Relaxed structures: P-3m1 MgBe2N2(10-11) on F-43m ZnSe(100)

4 cells of MgBe2N2(10-11) on 4 of ZnSe(100), with [1-210] along [001]; the film is strained by −0.2% and −3.9% in the plane and +1.1% along its normal. The learned potential PET-MAD placed the film on the substrate, for up to three pairs of terminations. DFT then relaxed up to 6 Å on each side of the interface, with the rest of the substrate held and the rest of the film rigid, and the same atoms of each slab alone.

The interface (56 Be, 28 Mg, 56 N, 28 Se and 28 Zn atoms), relaxed in r2SCAN+rVV10:
196
Lattice="3.9914 3.9914 0 -7.9828 7.9828 0 0 0 48" pbc="T T F"
Zn 1.99 2.002 6.847
Zn -2.001 5.994 6.847
Se -0.246 1.996 6.971
Se -4.238 5.988 6.971
Se 0.238 5.988 6.966
Se -3.754 9.979 6.966
Zn -0.005 3.993 8.433
Zn 3.988 3.991 8.433
Zn -3.996 7.985 8.433
Zn -0.004 7.982 8.433
Se -2 4.002 9.862
Se 1.991 3.98 9.861
Se -5.991 7.994 9.862
Se -2.001 7.972 9.861
Zn -1.996 1.996 11.273
Zn 1.996 1.996 11.273
Zn -5.987 5.987 11.273
Zn -1.996 5.987 11.273
Se 0 1.996 12.685
Se -3.991 5.987 12.685
Se 0 5.987 12.685
Se -3.991 9.979 12.685
Zn 0 0 14.096
Zn -3.991 3.991 14.096
Zn 0 3.991 14.096
Zn -3.991 7.983 14.096
Se -1.996 3.991 15.507
Se 1.996 3.991 15.507
Se -5.987 7.983 15.507
Se -1.996 7.983 15.507
Zn -1.996 1.996 16.918
Zn 1.996 1.996 16.918
Zn -5.987 5.987 16.918
Zn -1.996 5.987 16.918
Se 0 1.996 18.329
Se -3.991 5.987 18.329
Se 0 5.987 18.329
Se -3.991 9.979 18.329
Zn -0.034 3.988 19.73
Zn -7.971 7.987 19.724
Zn -3.961 7.982 19.721
Zn -0.012 7.983 19.738
Se 1.984 4.002 21.093
Se -5.958 7.996 21.101
Se -2.019 3.976 21.161
Se -1.996 7.971 21.165
Zn 2.004 2.02 22.488
Zn 1.954 5.947 22.547
Zn -5.98 6.022 22.513
Zn -1.994 5.964 22.574
Se 0.025 1.772 23.871
Se -3.977 10.214 23.92
Se -4.029 5.928 23.986
Se -0.027 6.042 24.033
Zn -0.174 3.856 24.877
Zn -3.79 8.101 24.89
Be -4.304 5.34 26.347
Be 0.705 2.234 26.438
Be 2.678 4.32 26.52
Be -2.243 7.241 26.587
Mg -3.556 10.572 26.663
N 0.229 0.747 26.93
N 2.219 2.757 26.859
Mg -2.607 3.584 26.881
Mg -0.55 5.632 26.906
N -2.736 5.734 26.91
N -0.756 7.783 26.897
N -0.441 3.466 26.974
N -3.439 8.386 26.967
Mg -5.624 8.57 27.014
N 1.563 5.442 27.149
N -5.453 6.463 27.115
Be -1.876 8.936 27.649
Be -0.909 1.911 27.683
Be 1.085 3.909 27.675
Be -3.927 6.857 27.683
Be 0.452 0.511 28.62
Be 2.478 2.541 28.606
Be -2.515 5.516 28.612
Be -0.528 7.538 28.619
N -2.962 3.971 29.183
N -0.964 5.967 29.175
N -5.953 8.954 29.167
N -3.975 10.951 29.199
Mg -0.831 3.836 29.318
Mg 1.175 5.821 29.286
Mg -5.832 6.812 29.281
Mg -3.819 8.824 29.31
N -0.671 1.697 29.417
N 1.309 3.669 29.406
N -3.668 6.678 29.411
N -1.685 8.666 29.405
Be 0.895 2.108 29.963
Be 2.885 4.102 29.971
Be -4.095 5.11 29.965
Be -2.101 7.097 29.964
Be -2.744 3.744 30.911
Be -0.749 5.74 30.911
Be -5.738 8.733 30.911
Be -3.742 10.729 30.911
N -1.175 4.17 31.468
N 0.82 6.166 31.468
N -6.165 7.163 31.468
N -4.169 9.159 31.468
Mg -1.023 2.03 31.591
Mg 0.973 4.026 31.591
Mg -4.017 7.02 31.591
Mg -2.021 9.015 31.591
N 1.123 1.886 31.713
N 3.118 3.882 31.713
N -3.867 4.88 31.713
N -1.871 6.876 31.713
Be -2.299 5.305 32.27
Be -0.303 7.301 32.27
Be -7.288 8.298 32.27
Be -5.292 10.294 32.27
Be -0.94 3.935 33.208
Be 1.056 5.931 33.208
Be -5.929 6.928 33.208
Be -3.933 8.924 33.208
N -1.366 2.365 33.764
N 0.629 4.361 33.764
N -4.36 7.354 33.764
N -2.364 9.35 33.764
Mg 0.782 2.221 33.888
Mg 2.777 4.217 33.888
Mg -4.208 5.215 33.888
Mg -2.212 7.211 33.888
N -2.062 5.071 34.01
N -0.066 7.066 34.01
N -7.051 8.064 34.01
N -5.055 10.06 34.01
Be -2.49 3.5 34.566
Be -0.494 5.496 34.566
Be -5.483 8.489 34.566
Be -3.487 10.485 34.566
Be -1.131 2.13 35.504
Be 0.865 4.126 35.504
Be -4.124 7.12 35.504
Be -2.129 9.115 35.504
N 0.439 2.556 36.061
N 2.434 4.552 36.061
N -4.551 5.55 36.061
N -2.555 7.545 36.061
Mg -2.403 5.406 36.184
Mg -0.407 7.402 36.184
Mg -7.392 8.399 36.184
Mg -5.396 10.395 36.184
N -2.253 3.266 36.306
N -0.257 5.262 36.306
N -5.246 8.255 36.306
N -3.251 10.251 36.306
Be -0.685 3.691 36.863
Be 1.311 5.687 36.863
Be -5.674 6.685 36.863
Be -3.678 8.68 36.863
Be 0.669 2.331 37.789
Be 2.665 4.327 37.789
Be -4.32 5.325 37.789
Be -2.324 7.321 37.789
N 0.24 0.766 38.324
N 2.236 2.762 38.324
N -2.754 5.755 38.324
N -0.758 7.751 38.324
Mg -2.597 3.605 38.465
Mg -0.601 5.601 38.465
Mg -5.59 8.594 38.465
Mg -3.595 10.59 38.465
N -0.456 3.458 38.59
N 1.54 5.454 38.59
N -5.445 6.452 38.59
N -3.449 8.448 38.59
Be -0.895 1.902 39.148
Be 1.1 3.897 39.148
Be -3.889 6.891 39.148
Be -1.893 8.887 39.148
Be 0.502 0.504 40.035
Be 2.497 2.499 40.035
Be -2.492 5.493 40.035
Be -0.496 7.489 40.035
N -2.975 3.98 40.603
N -0.979 5.976 40.603
N -5.969 8.97 40.603
N -3.973 10.965 40.603
Mg -0.85 3.851 40.846
Mg 1.146 5.847 40.846
Mg -5.839 6.845 40.846
Mg -3.843 8.841 40.846
N -0.665 1.67 40.904
N 1.331 3.666 40.904
N -3.659 6.659 40.904
N -1.663 8.655 40.904
Be 0.896 2.105 41.215
Be 2.891 4.1 41.215
Be -4.094 5.098 41.215
Be -2.098 7.094 41.215

The strained slab of P-3m1 MgBe2N2(10-11) alone (56 Be, 28 Mg and 56 N atoms), relaxed in r2SCAN+rVV10:
140
Lattice="3.9914 3.9914 0 -7.9828 7.9828 0 0 0 28" pbc="T T F"
Be -4.335 5.335 6.65
Be 0.654 2.341 6.65
Be 2.65 4.337 6.65
Be -2.339 7.331 6.65
N 0.221 0.778 6.953
N 2.217 2.774 6.953
Mg -2.586 3.586 7.024
Mg -0.59 5.582 7.023
N -2.772 5.768 6.953
N -0.776 7.764 6.953
Mg -5.58 8.575 7.023
Mg -3.584 10.571 7.023
N -0.463 3.459 7.255
N 1.532 5.455 7.255
N -5.452 6.453 7.255
N -3.457 8.448 7.255
Be -0.946 1.946 7.828
Be 1.05 3.941 7.828
Be -3.939 6.935 7.828
Be -1.943 8.931 7.828
Be 0.455 0.546 8.729
Be 2.45 2.541 8.729
Be -2.539 5.535 8.729
Be -0.543 7.531 8.729
N -2.978 3.977 9.281
N -0.982 5.972 9.281
N -5.971 8.966 9.281
N -3.975 10.962 9.281
Mg -0.838 3.833 9.414
Mg 1.158 5.828 9.414
Mg -5.827 6.826 9.414
Mg -3.831 8.822 9.414
N -0.678 1.679 9.537
N 1.318 3.675 9.537
N -3.672 6.669 9.537
N -1.676 8.665 9.537
Be 0.887 2.111 10.088
Be 2.883 4.106 10.088
Be -4.102 5.104 10.088
Be -2.106 7.1 10.088
Be -2.75 3.746 11.024
Be -0.755 5.741 11.024
Be -5.744 8.735 11.024
Be -3.748 10.73 11.024
N -1.181 4.171 11.58
N 0.815 6.167 11.58
N -6.171 7.165 11.58
N -4.175 9.161 11.58
Mg -1.029 2.032 11.704
Mg 0.967 4.028 11.704
Mg -4.022 7.021 11.704
Mg -2.027 9.017 11.704
N 1.117 1.888 11.826
N 3.113 3.884 11.826
N -3.873 4.881 11.826
N -1.877 6.877 11.826
Be -2.304 5.306 12.382
Be -0.309 7.302 12.382
Be -7.294 8.3 12.382
Be -5.298 10.296 12.382
Be -0.946 3.937 13.32
Be 1.05 5.932 13.32
Be -5.935 6.93 13.32
Be -3.939 8.926 13.32
N -1.372 2.367 13.877
N 0.623 4.362 13.877
N -4.366 7.356 13.877
N -2.37 9.352 13.877
Mg 0.776 2.223 14
Mg 2.772 4.219 14
Mg -4.213 5.216 14
Mg -2.218 7.212 14
N -2.068 5.072 14.122
N -0.072 7.068 14.122
N -7.057 8.066 14.122
N -5.061 10.062 14.122
Be -2.496 3.502 14.679
Be -0.5 5.497 14.679
Be -5.489 8.491 14.679
Be -3.493 10.487 14.679
Be -1.137 2.132 15.617
Be 0.859 4.128 15.617
Be -4.13 7.121 15.617
Be -2.135 9.117 15.617
N 0.433 2.558 16.173
N 2.428 4.553 16.173
N -4.557 5.551 16.173
N -2.561 7.547 16.173
Mg -2.409 5.407 16.297
Mg -0.413 7.403 16.297
Mg -7.398 8.401 16.297
Mg -5.402 10.397 16.297
N -2.259 3.268 16.418
N -0.263 5.263 16.418
N -5.252 8.257 16.418
N -3.257 10.252 16.418
Be -0.691 3.692 16.975
Be 1.305 5.688 16.975
Be -5.68 6.686 16.975
Be -3.684 8.682 16.975
Be 0.663 2.333 17.902
Be 2.659 4.329 17.902
Be -4.326 5.326 17.902
Be -2.33 7.322 17.902
N 0.234 0.768 18.436
N 2.23 2.763 18.436
N -2.76 5.757 18.436
N -0.764 7.753 18.436
Mg -2.603 3.606 18.578
Mg -0.607 5.602 18.578
Mg -5.596 8.596 18.578
Mg -3.601 10.591 18.578
N -0.461 3.46 18.702
N 1.534 5.456 18.702
N -5.451 6.454 18.702
N -3.455 8.449 18.702
Be -0.901 1.903 19.261
Be 1.094 3.899 19.261
Be -3.895 6.893 19.261
Be -1.899 8.888 19.261
Be 0.496 0.505 20.148
Be 2.491 2.501 20.148
Be -2.498 5.495 20.148
Be -0.502 7.49 20.148
N -2.981 3.982 20.715
N -0.985 5.978 20.715
N -5.975 8.971 20.715
N -3.979 10.967 20.715
N -0.671 1.671 21.016
N 1.325 3.667 21.016
Mg -0.856 3.853 20.958
Mg 1.14 5.849 20.958
N -3.664 6.661 21.016
Mg -5.845 6.846 20.958
N -1.669 8.656 21.016
Mg -3.849 8.842 20.958
Be 0.89 2.106 21.328
Be 2.885 4.102 21.328
Be -4.099 5.1 21.328
Be -2.104 7.095 21.328

The interface (56 Be, 28 Mg, 56 N, 28 Se and 28 Zn atoms), relaxed in r2SCAN+rVV10:
196
Lattice="3.9914 3.9914 0 -7.9828 7.9828 0 0 0 50.4" pbc="T T F"
Se -0.01 1.993 6.549
Se -4.001 5.985 6.549
Zn -0.003 0.492 8.275
Zn 0 3.499 8.271
Zn -3.995 4.484 8.275
Zn -3.992 7.491 8.271
Se -1.997 3.993 9.592
Se 1.991 3.994 9.595
Se -5.989 7.984 9.592
Se -2.001 7.985 9.595
Zn -1.974 5.989 11.022
Zn 1.976 5.99 11.024
Zn -5.965 9.981 11.022
Zn -2.016 9.982 11.024
Se 0 1.996 12.429
Se -3.991 5.987 12.429
Se 0 5.987 12.429
Se -3.991 9.979 12.429
Zn 0 0 13.84
Zn -3.991 3.991 13.84
Zn 0 3.991 13.84
Zn -3.991 7.983 13.84
Se -1.996 3.991 15.251
Se 1.996 3.991 15.251
Se -5.987 7.983 15.251
Se -1.996 7.983 15.251
Zn -1.996 1.996 16.662
Zn 1.996 1.996 16.662
Zn -5.987 5.987 16.662
Zn -1.996 5.987 16.662
Se 0 1.996 18.073
Se -3.991 5.987 18.073
Se 0 5.987 18.073
Se -3.991 9.979 18.073
Zn 0 0 19.484
Zn -3.991 3.991 19.484
Zn 0 3.991 19.484
Zn -3.991 7.983 19.484
Se -2 3.985 20.901
Se 1.997 3.992 20.876
Se -5.98 7.966 20.906
Se -1.995 7.983 20.885
Zn -1.991 6.004 22.283
Zn 1.986 5.955 22.297
Zn -1.993 9.944 22.314
Zn -5.963 9.997 22.275
Se 0.017 2.016 23.673
Se -3.97 5.979 23.74
Se -0.016 6 23.727
Se -3.987 9.998 23.733
Zn -0.463 4.008 25.02
Zn -7.491 8.045 25.019
Zn -4.451 7.992 25.024
Zn -3.474 4.013 25.064
Se -1.948 3.569 26.729
Se -5.968 7.97 26.742
Be -0.737 1.28 29.216
Be 1.257 3.273 29.213
Be -3.73 6.268 29.215
Be -1.735 8.266 29.208
N 0.819 1.717 29.534
N 2.825 3.703 29.502
Mg -1.968 4.515 29.503
N -4.165 4.706 29.517
N -2.165 6.702 29.509
Mg -6.964 7.503 29.546
Mg -4.975 9.5 29.542
Mg 0.02 6.518 29.585
N -1.853 2.393 29.838
N 0.146 4.393 29.819
N -4.841 7.383 29.837
N -2.853 9.38 29.815
Be -0.338 2.877 30.396
Be 1.656 4.872 30.394
Be -5.328 5.868 30.392
Be -3.331 7.868 30.393
Be 1.062 1.475 31.285
Be 3.06 3.468 31.285
Be -3.922 4.472 31.285
Be -1.933 6.461 31.285
N -2.373 4.911 31.849
N -0.376 6.905 31.843
N -7.362 7.902 31.846
N -5.366 9.898 31.846
Mg -2.227 2.773 31.969
Mg -0.236 4.765 31.969
Mg -5.222 7.76 31.968
Mg -3.228 9.756 31.968
N -0.073 2.614 32.108
N 1.924 4.605 32.1
N -5.062 5.605 32.103
N -3.063 7.602 32.102
Be -0.501 1.046 32.647
Be 1.495 3.041 32.648
Be -3.494 6.035 32.648
Be -1.498 8.031 32.646
Be -2.144 4.677 33.587
Be -0.148 6.673 33.587
Be -7.133 7.671 33.587
Be -5.137 9.666 33.587
N -2.57 3.107 34.143
N -0.575 5.103 34.143
N -5.564 8.097 34.143
N -3.568 10.092 34.143
Mg -0.422 2.964 34.267
Mg 1.573 4.959 34.267
Mg -5.412 5.957 34.267
Mg -3.416 7.953 34.267
N -0.272 0.824 34.389
N 1.723 2.819 34.389
N -3.266 5.813 34.389
N -1.27 7.809 34.389
Be -3.694 4.242 34.945
Be -1.698 6.238 34.945
Be -6.687 9.232 34.945
Be -4.691 11.227 34.945
Be -2.335 2.872 35.883
Be -0.339 4.868 35.883
Be -5.328 7.862 35.883
Be -3.333 9.857 35.883
N -0.766 3.298 36.44
N 1.23 5.294 36.44
N -5.755 6.292 36.44
N -3.759 8.288 36.44
Mg -0.613 1.159 36.563
Mg 1.382 3.155 36.563
Mg -3.607 6.148 36.563
Mg -1.611 8.144 36.563
N -3.457 4.008 36.685
N -1.461 6.004 36.685
N -6.45 8.997 36.685
N -4.455 10.993 36.685
Be -1.889 4.433 37.242
Be 0.107 6.429 37.242
Be -6.878 7.427 37.242
Be -4.882 9.422 37.242
Be -0.53 3.063 38.18
Be 1.466 5.059 38.18
Be -5.519 6.057 38.18
Be -3.524 8.053 38.18
N -0.957 1.494 38.736
N 1.039 3.489 38.736
N -3.95 6.483 38.736
N -1.954 8.479 38.736
Mg 1.191 1.35 38.86
Mg 3.187 3.345 38.86
Mg -3.798 4.343 38.86
Mg -1.802 6.339 38.86
N -1.652 4.199 38.981
N 0.344 6.195 38.981
N -6.641 7.193 38.981
N -4.646 9.188 38.981
Be -2.08 2.628 39.538
Be -0.084 4.624 39.538
Be -5.073 7.618 39.538
Be -3.078 9.613 39.538
Be -0.726 1.269 40.465
Be 1.27 3.264 40.465
Be -3.719 6.258 40.465
Be -1.724 8.254 40.465
N 0.841 1.699 40.999
N 2.836 3.695 40.999
N -4.149 4.693 40.999
N -2.153 6.688 40.999
Mg -1.996 4.538 41.141
Mg 0 6.534 41.141
Mg -6.985 7.532 41.141
Mg -4.99 9.527 41.141
N -1.851 2.396 41.265
N 0.145 4.391 41.265
N -4.844 7.385 41.265
N -2.848 9.381 41.265
Be -0.295 2.835 41.824
Be 1.701 4.83 41.824
Be -5.284 5.828 41.824
Be -3.288 7.824 41.824
Be 1.102 1.437 42.711
Be 3.098 3.433 42.711
Be -3.887 4.43 42.711
Be -1.891 6.426 42.711
N -2.374 4.913 43.278
N -0.379 6.909 43.278
N -7.364 7.907 43.278
N -5.368 9.903 43.278
Mg -2.245 2.789 43.522
Mg -0.249 4.784 43.522
Mg -5.238 7.778 43.522
Mg -3.243 9.774 43.522
N -0.064 2.603 43.579
N 1.931 4.599 43.579
N -5.054 5.597 43.579
N -3.058 7.592 43.579
Be -0.499 1.042 43.891
Be 1.496 3.038 43.891
Be -3.493 6.031 43.891
Be -1.497 8.027 43.891
